Relaxed structures: AgInTe2

In AgInTe2, a fraction x of the Te atoms was replaced by Se. Every composition used one cell of 16 atoms with 8 of these sites, and the atoms and the lattice relaxed.

Ag4In4Te7Se (P1), relaxed in PBEsol (VASP):
16
Lattice="7.7776 0.0081 -0.0071 -0.0247 9.0088 -0.0177 -0.0067 -0.0146 7.3976" pbc="T T T"
In 4.512 3.398 0.11
Te 3.321 1.029 0.902
Te 7.235 3.354 0.936
Te 7.192 7.92 0.907
Te 3.261 5.723 0.955
Ag 7.12 7.761 3.623
In 3.354 1.025 3.724
Ag 3.069 5.652 3.702
In 7.296 3.428 3.817
Te 0.678 1.019 4.637
Te 4.552 3.471 4.638
Se 0.622 5.641 4.616
Te 4.566 7.76 4.592
In 0.66 5.708 7.266
Ag 4.666 7.851 7.299
Ag 0.738 1.084 7.378

AgInTeSe (P21), relaxed in PBEsol (VASP):
{"group": "P2_1", "cell": {"a": 7.568, "b": 7.242, "c": 8.812, "beta": 90.04}, "sites": [["Ag", "2a", 0.1386, 0.9726, 0.5022], ["Ag", "2a", 0.3274, 0.5107, 0.2497], ["In", "2a", 0.1667, 0.0052, 0.0022], ["In", "2a", 0.3207, 0.5124, 0.7412], ["Se", "2a", 0.1654, 0.632, 0.0003], ["Se", "2a", 0.1699, 0.6206, 0.4976], ["Te", "2a", 0.325, 0.1315, 0.2647], ["Te", "2a", 0.3273, 0.1233, 0.739]]}

Ag4In4TeSe7 (P1), relaxed in PBEsol (VASP):
16
Lattice="7.3836 0.0143 0.0116 -0.0161 8.6506 -0.0176 0.0111 -0.0144 7.0423" pbc="T T T"
In 4.287 3.245 0.089
Ag 4.49 7.573 0.085
Se 3.177 1.061 0.889
Se 6.826 3.238 0.913
Se 3.125 5.416 0.864
Se 6.944 7.611 0.853
Ag 6.812 7.576 3.414
In 3.105 1.056 3.518
Ag 2.985 5.315 3.453
In 6.846 3.233 3.601
Se 0.634 1.064 4.388
Se 4.327 3.257 4.448
Se 0.573 5.397 4.4
Te 4.31 7.471 4.426
Ag 0.746 1.07 6.995
In 0.658 5.452 7.029

AgInSe2 (P21), relaxed in PBEsol (VASP):
{"group": "P2_1", "cell": {"a": 7.336, "b": 6.998, "c": 8.555, "beta": 90.19}, "sites": [["Ag", "2a", 0.1481, 0.9896, 0.5011], ["Ag", "2a", 0.344, 0.4953, 0.2503], ["In", "2a", 0.1753, 0.015, 0.0017], ["In", "2a", 0.3311, 0.5021, 0.7397], ["Se", "2a", 0.1698, 0.6317, 0.0012], ["Se", "2a", 0.1768, 0.6241, 0.4941], ["Se", "2a", 0.324, 0.1268, 0.7458], ["Se", "2a", 0.3307, 0.1236, 0.2571]]}
